Relaxed structures: Ta2WO6

Films of Ta2WO6 with (001) faces were cut to different thicknesses. Each has the bulk's composition, and bare surfaces. The in-plane lattice was held at the bulk's, and all atoms relaxed.

Ta2WO6 (P42/mnm), relaxed in PBEsol:
{"group": "P4_2/mnm", "cell": {"a": 4.934, "c": 8.459}, "sites": [["O", "4f", 0.203, 0.797, 0.5], ["O", "8j", 0.2166, 0.7834, 0.1624], ["Ta", "4e", 0, 0, 0.3196], ["W", "2a", 0, 0, 0]]}

The (001) surface of Ta2WO6 (P42/mnm), 4.2 Å film, relaxed in r2SCAN:
9
Lattice="4.952 0 0 0 4.952 0 0 0 16.0532" pbc="T T F"
O 3.874 1.078 6.732
O 1.078 3.874 6.732
Ta 2.476 2.476 6.789
W 0 0 8.027
O 1.376 1.376 8.027
O 3.576 3.576 8.027
O 3.874 1.078 9.321
Ta 2.476 2.476 9.264
O 1.078 3.874 9.321

The (001) surface of Ta2WO6 (P42/mnm), 4.2 Å film, relaxed in PBEsol:
9
Lattice="4.935 0 0 0 4.935 0 0 0 16.0532" pbc="T T F"
O 3.862 1.073 6.734
O 1.073 3.862 6.734
Ta 2.468 2.468 6.785
W 0 0 8.027
O 1.375 1.375 8.027
O 3.56 3.56 8.027
O 3.862 1.073 9.319
Ta 2.468 2.468 9.268
O 1.073 3.862 9.319

The (001) surface of Ta2WO6 (P42/mnm), 8.5 Å film, relaxed in r2SCAN:
18
Lattice="4.952 0 0 0 4.952 0 0 0 20.2831" pbc="T T F"
O 3.868 1.084 6.601
O 1.084 3.868 6.601
Ta 2.476 2.476 6.851
W 0 0 7.718
O 1.372 1.372 8.045
O 3.58 3.58 8.045
O 3.97 0.982 9.343
O 0.982 3.97 9.343
Ta 2.476 2.476 9.434
Ta 0 0 10.849
O 1.494 1.494 10.94
O 3.458 3.458 10.94
O 3.848 1.104 12.239
O 1.104 3.848 12.239
W 2.476 2.476 12.565
Ta 0 0 13.432
O 1.392 1.392 13.682
O 3.56 3.56 13.682

The (001) surface of Ta2WO6 (P42/mnm), 8.5 Å film, relaxed in PBEsol:
18
Lattice="4.935 0 0 0 4.935 0 0 0 20.2831" pbc="T T F"
O 3.85 1.085 6.611
O 1.085 3.85 6.611
Ta 2.468 2.468 6.863
W 0 0 7.745
O 1.372 1.372 8.073
O 3.563 3.563 8.073
O 3.944 0.992 9.327
O 0.992 3.944 9.327
Ta 2.468 2.468 9.46
Ta 0 0 10.823
O 1.476 1.476 10.956
O 3.459 3.459 10.956
O 3.84 1.095 12.21
O 1.095 3.84 12.21
W 2.468 2.468 12.538
Ta 0 0 13.421
O 1.383 1.383 13.672
O 3.552 3.552 13.672

The (001) surface of Ta2WO6 (P42/mnm), 12.7 Å film, relaxed in r2SCAN:
27
Lattice="4.952 0 0 0 4.952 0 0 0 24.5131" pbc="T T F"
O 3.835 1.117 6.736
O 1.117 3.835 6.736
Ta 2.476 2.476 6.857
W 0 0 8.02
O 1.355 1.355 7.967
O 3.597 3.597 7.967
O 3.859 1.093 9.362
O 1.093 3.859 9.362
Ta 2.476 2.476 9.576
Ta 0 0 10.717
O 1.397 1.397 10.875
O 3.555 3.555 10.875
O 3.937 1.015 12.257
W 2.476 2.476 12.257
O 1.015 3.937 12.257
O 1.397 1.397 13.638
O 3.555 3.555 13.638
Ta 0 0 13.796
Ta 2.476 2.476 14.937
O 3.859 1.093 15.151
O 1.093 3.859 15.151
W 0 0 16.493
O 1.355 1.355 16.546
O 3.597 3.597 16.546
Ta 2.476 2.476 17.656
O 3.835 1.117 17.778
O 1.117 3.835 17.778

The (001) surface of Ta2WO6 (P42/mnm), 12.7 Å film, relaxed in PBEsol:
27
Lattice="4.935 0 0 0 4.935 0 0 0 24.5131" pbc="T T F"
O 3.83 1.105 6.744
O 1.105 3.83 6.744
Ta 2.468 2.468 6.866
W 0 0 8.014
O 1.374 1.374 8.023
O 3.561 3.561 8.023
O 3.858 1.077 9.347
O 1.077 3.858 9.347
Ta 2.468 2.468 9.548
Ta 0 0 10.733
O 1.401 1.401 10.899
O 3.534 3.534 10.899
O 3.915 1.02 12.257
W 2.468 2.468 12.257
O 1.02 3.915 12.257
O 1.401 1.401 13.614
O 3.534 3.534 13.614
Ta 0 0 13.781
Ta 2.468 2.468 14.965
O 3.858 1.077 15.166
O 1.077 3.858 15.166
W 0 0 16.499
O 1.374 1.374 16.49
O 3.561 3.561 16.49
Ta 2.468 2.468 17.647
O 3.83 1.105 17.769
O 1.105 3.83 17.769

The (001) surface of Ta2WO6 (P42/mnm), 16.9 Å film, relaxed in r2SCAN:
36
Lattice="4.952 0 0 0 4.952 0 0 0 28.7431" pbc="T T F"
O 3.84 1.112 6.733
O 1.112 3.84 6.733
Ta 2.476 2.476 6.824
W 0 0 8.012
O 1.353 1.353 7.969
O 3.599 3.599 7.969
O 3.864 1.088 9.344
O 1.088 3.864 9.344
Ta 2.476 2.476 9.457
Ta 0 0 10.722
O 1.427 1.427 10.845
O 3.525 3.525 10.845
O 3.924 1.028 12.231
O 1.028 3.924 12.231
W 2.476 2.476 12.342
O 1.383 1.383 13.615
O 3.569 3.569 13.615
Ta 0 0 13.81
Ta 2.476 2.476 14.933
O 3.859 1.093 15.128
O 1.093 3.859 15.128
W 0 0 16.401
O 1.448 1.448 16.512
O 3.504 3.504 16.512
O 3.903 1.049 17.898
O 1.049 3.903 17.898
Ta 2.476 2.476 18.021
Ta 0 0 19.286
O 1.388 1.388 19.399
O 3.564 3.564 19.399
W 2.476 2.476 20.731
O 3.829 1.123 20.774
O 1.123 3.829 20.774
Ta 0 0 21.919
O 1.364 1.364 22.01
O 3.588 3.588 22.01

The (001) surface of Ta2WO6 (P42/mnm), 16.9 Å film, relaxed in PBEsol:
36
Lattice="4.935 0 0 0 4.935 0 0 0 28.7431" pbc="T T F"
O 3.85 1.085 6.641
O 1.085 3.85 6.641
Ta 2.468 2.468 6.847
W 0 0 7.806
O 1.369 1.369 8.058
O 3.566 3.566 8.058
O 3.924 1.011 9.342
O 1.011 3.924 9.342
Ta 2.468 2.468 9.434
Ta 0 0 10.799
O 1.424 1.424 10.874
O 3.511 3.511 10.874
O 3.908 1.027 12.227
O 1.027 3.908 12.227
W 2.468 2.468 12.321
O 1.384 1.384 13.601
O 3.551 3.551 13.601
Ta 0 0 13.803
Ta 2.468 2.468 14.94
O 3.852 1.083 15.142
O 1.083 3.852 15.142
W 0 0 16.422
O 1.44 1.44 16.516
O 3.495 3.495 16.516
O 3.891 1.044 17.869
Ta 2.468 2.468 17.944
O 1.044 3.891 17.869
Ta 0 0 19.309
O 1.456 1.456 19.401
O 3.479 3.479 19.401
O 3.837 1.098 20.685
O 1.098 3.837 20.685
W 2.468 2.468 20.938
Ta 0 0 21.896
O 1.383 1.383 22.102
O 3.552 3.552 22.102
